Relaxed structures from a DFT study of WCl5 adsorbed on a free monolayer of h-BN

They can include metastable forms and reference structures, such as a clean host or a free molecule. Learned potentials proposed many of the starting structures, and made any amorphous part.

A slab (B25Cl5N25W, net moment 1 μB), relaxed in r2SCAN+rVV10 with the first atom held:
56
Lattice="12.5026 0 0 -6.2513 10.8276 0 0 0 21" pbc="T T F"
B 0 1.444 5.028
N 3.754 0.72 5.021
N 11.255 0.721 5.029
B 2.507 1.444 5.031
B 5.004 1.442 5.045
B 10.005 1.442 5.044
N 0.002 2.886 4.995
N 2.503 2.886 5.021
N 10.005 2.886 5.04
B -1.248 3.607 5.023
B 1.253 3.608 5.019
B 3.754 3.608 5.046
N -1.247 5.051 5.039
N 1.253 5.051 5.039
B -2.498 5.773 5.046
B 0.003 5.773 5.044
N -2.498 7.217 5.041
N 7.504 7.217 5.046
B -3.748 7.938 5.028
B -1.248 7.939 5.046
N -3.748 9.382 5.001
N -1.248 9.382 5.041
N 6.255 9.382 5.037
B -4.998 10.101 5.034
B -2.497 10.104 5.022
B 5.004 10.104 5.048
N 1.254 0.721 5.068
N 6.254 0.72 5.058
N 8.755 0.72 5.061
B 7.504 1.442 5.063
N 5.004 2.886 5.054
N 7.504 2.886 5.064
B 6.254 3.607 5.064
B 8.755 3.607 5.055
N 3.754 5.051 5.059
N 6.254 5.051 5.066
N 8.755 5.051 5.054
B 2.503 5.773 5.057
B 5.004 5.773 5.065
B 7.504 5.773 5.057
N 0.003 7.217 5.056
N 2.504 7.217 5.069
N 5.004 7.217 5.065
B 1.253 7.939 5.065
B 3.754 7.939 5.069
B 6.254 7.938 5.051
N 1.253 9.382 5.069
N 3.754 9.383 5.067
B 0.003 10.104 5.057
B 2.504 10.104 5.067
Cl 3.493 1.967 8.32
Cl 0.516 2.851 8.287
Cl -3.668 9.824 8.293
Cl 5.851 10.706 8.381
W 1.553 0.926 8.936
Cl 1.58 0.944 11.123

A slab (B25Cl5N25W, net moment 1 μB), relaxed in r2SCAN+rVV10 with the first atom held:
56
Lattice="12.5026 0 0 -6.2513 10.8276 0 0 0 21" pbc="T T F"
B 0 1.444 5.028
N 1.25 0.723 5.022
N 3.75 0.723 5.041
N 11.253 0.723 5.044
B 2.5 1.445 5.023
B 5.001 1.445 5.046
B 10.002 1.445 5.041
N 0 2.889 5.013
N 2.501 2.888 5.004
N 5.001 2.889 5.039
N 7.501 2.889 5.049
N 10.002 2.889 5.019
B -1.252 3.611 5.012
B 1.252 3.61 5
B 3.751 3.611 5.021
B 6.251 3.611 5.046
B 8.752 3.611 5.037
N -1.25 5.054 5.009
N 1.25 5.054 5.008
N 3.751 5.054 5.016
N 6.251 5.054 5.048
N 8.752 5.054 5.043
B -2.501 5.776 5.033
B -0.001 5.777 5.008
B 2.501 5.776 5.021
B 5.001 5.776 5.04
N -2.5 7.22 5.042
N 0 7.22 5.014
N 2.5 7.219 5.037
B -1.25 7.941 5.035
B 1.25 7.941 5.035
N -3.751 9.385 5.05
N -1.25 9.385 5.048
B -5.001 10.107 5.044
B -2.501 10.107 5.047
N 6.251 0.723 5.054
N 8.752 0.723 5.054
B 7.502 1.445 5.052
B 7.502 5.776 5.051
N 5.001 7.22 5.053
N 7.502 7.22 5.056
B -3.751 7.941 5.051
B 3.751 7.941 5.051
B 6.251 7.941 5.057
N 1.25 9.385 5.052
N 3.751 9.385 5.058
N 6.251 9.385 5.056
B 0 10.107 5.051
B 2.5 10.107 5.056
B 5.001 10.107 5.054
Cl 1.156 1.846 8.311
Cl -1.493 3.464 8.328
Cl 2.771 4.495 8.301
Cl 0.123 6.11 8.319
W 0.644 3.977 8.946
Cl 0.658 3.978 11.133

A slab (B25Cl5N25W, net moment 1 μB), relaxed in r2SCAN+rVV10 with the first atom held:
56
Lattice="12.5026 0 0 -6.2513 10.8276 0 0 0 21" pbc="T T F"
B 0 1.444 5.028
N 1.249 0.722 5.023
N 11.251 0.722 5.046
B 2.499 1.444 5.042
B 10 1.443 5.05
N -0.001 2.887 5.026
N 2.499 2.887 5.036
N 10 2.887 5.038
B -1.251 3.609 5.039
B 1.25 3.609 5.043
N 6.25 9.383 5.036
B -5.002 10.106 5.038
B 4.999 10.105 5.049
N 3.749 0.722 5.06
N 6.25 0.722 5.079
N 8.751 0.722 5.069
B 4.999 1.444 5.071
B 7.5 1.443 5.073
N 5 2.887 5.069
N 7.5 2.887 5.069
B 3.749 3.609 5.059
B 6.249 3.609 5.071
B 8.75 3.609 5.057
N -1.252 5.052 5.059
N 1.249 5.053 5.062
N 3.749 5.053 5.069
N 6.25 5.053 5.071
N 8.75 5.053 5.066
B -2.502 5.775 5.066
B -0.001 5.774 5.068
B 2.499 5.774 5.071
B 4.999 5.774 5.072
B 7.5 5.774 5.069
N -2.502 7.218 5.073
N -0.001 7.218 5.081
N 2.499 7.218 5.079
N 5 7.218 5.069
N 7.5 7.218 5.066
B -3.752 7.94 5.066
B -1.252 7.94 5.079
B 1.249 7.94 5.083
B 3.749 7.94 5.073
B 6.25 7.94 5.056
N -3.752 9.384 5.058
N -1.252 9.384 5.08
N 1.249 9.384 5.085
N 3.75 9.384 5.069
B -2.502 10.106 5.067
B -0.002 10.106 5.083
B 2.499 10.105 5.077
Cl 10.859 2.74 8.288
Cl 6.496 10.249 8.276
Cl 1.528 2.344 8.354
W -0.287 1.314 9.348
Cl 10.366 0.252 10.232
Cl 0.525 1.718 11.377

A slab (B25Cl5N25W, net moment 1 μB), relaxed in r2SCAN+rVV10 with the first atom held:
56
Lattice="12.5026 0 0 -6.2513 10.8276 0 0 0 21" pbc="T T F"
B 0 1.444 5.028
N 1.25 0.722 5.035
N 3.751 0.722 5.042
N 6.252 0.722 5.037
N 8.752 0.722 5.028
N 11.253 0.722 5.026
B 2.501 1.444 5.04
B 5.001 1.444 5.041
B 7.502 1.444 5.03
B 10.002 1.444 5.018
N 0 2.887 5.019
N 2.501 2.887 5.038
N 5.001 2.887 5.039
N 7.502 2.887 5.021
N 10.002 2.887 4.997
B -1.25 3.609 5.001
B 1.25 3.609 5.025
B 3.751 3.609 5.037
B 6.252 3.609 5.027
B 8.753 3.609 5.002
N -1.25 5.053 4.982
N 1.25 5.053 5.015
N 3.751 5.053 5.032
N 6.252 5.053 5.017
N 8.752 5.053 4.985
B -2.5 5.773 4.986
B 0 5.774 4.995
B 2.5 5.775 5.024
B 5.001 5.775 5.025
B 7.502 5.774 4.997
N -2.5 7.218 5.002
N 0 7.219 4.992
N 2.501 7.218 5.023
N 5.001 7.218 5.024
N 7.502 7.219 4.993
B -3.751 7.941 5.005
B -1.25 7.941 5.005
B 1.251 7.941 5.013
B 3.751 7.941 5.027
B 6.251 7.941 5.013
N -3.751 9.384 5.025
N -1.25 9.384 5.025
N 1.25 9.384 5.026
N 3.751 9.384 5.029
N 6.252 9.384 5.026
B -5.001 10.106 5.03
B -2.5 10.106 5.033
B 0 10.106 5.03
B 2.501 10.106 5.029
B 5.001 10.106 5.029
Cl -0.574 6.599 8.24
Cl 8.111 6.608 8.236
Cl 10.017 4.042 8.313
W -2.486 6.129 9.305
Cl -2.477 8.262 10.189
Cl -2.464 5.225 11.335

A slab (B25Cl5N25W, net moment 1 μB), relaxed in r2SCAN+rVV10 with the first atom held:
56
Lattice="12.5026 0 0 -6.2513 10.8276 0 0 0 21" pbc="T T F"
B 0 1.444 5.028
N 1.251 0.722 5.015
N 3.752 0.721 4.994
N 6.252 0.722 4.976
N 8.752 0.722 5.012
N 11.253 0.722 5.026
B 2.5 1.444 5.009
B 5.003 1.444 4.976
B 7.502 1.443 4.999
B 10.002 1.444 5.025
N 0.001 2.887 5.034
N 2.501 2.887 5.016
N 5.001 2.888 4.972
N 7.502 2.887 5.005
N 10.002 2.887 5.029
B -1.25 3.609 5.033
B 1.25 3.61 5.028
B 3.751 3.61 4.998
B 6.252 3.609 4.99
B 8.753 3.609 5.019
N -1.25 5.053 5.029
N 1.251 5.053 5.026
N 3.751 5.053 5.009
N 6.252 5.053 5.003
N 8.752 5.053 5.017
B -2.5 5.775 5.018
B 0 5.775 5.024
B 2.501 5.775 5.018
B 5.001 5.775 5.006
B 7.502 5.775 5.008
N -2.5 7.219 5.002
N 0 7.219 5.01
N 2.501 7.218 5.014
N 5.002 7.218 5.01
N 7.502 7.218 5.002
B -3.75 7.94 4.987
B -1.249 7.94 4.997
B 1.251 7.941 5.005
B 3.751 7.941 5.013
B 6.251 7.94 5.005
N -3.751 9.384 4.968
N -1.25 9.384 4.974
N 1.251 9.384 4.984
N 3.751 9.384 5.014
N 6.252 9.384 5.008
B -5.001 10.106 4.996
B -2.499 10.104 4.974
B 0.002 10.105 4.983
B 2.5 10.105 5.005
B 5.001 10.106 5.018
Cl 5.225 2.115 8.22
Cl -2.909 9.41 8.216
Cl 0.251 9.99 8.364
W 4.581 0.191 9.144
Cl 2.666 1.206 9.94
Cl -1.009 10.628 11.243
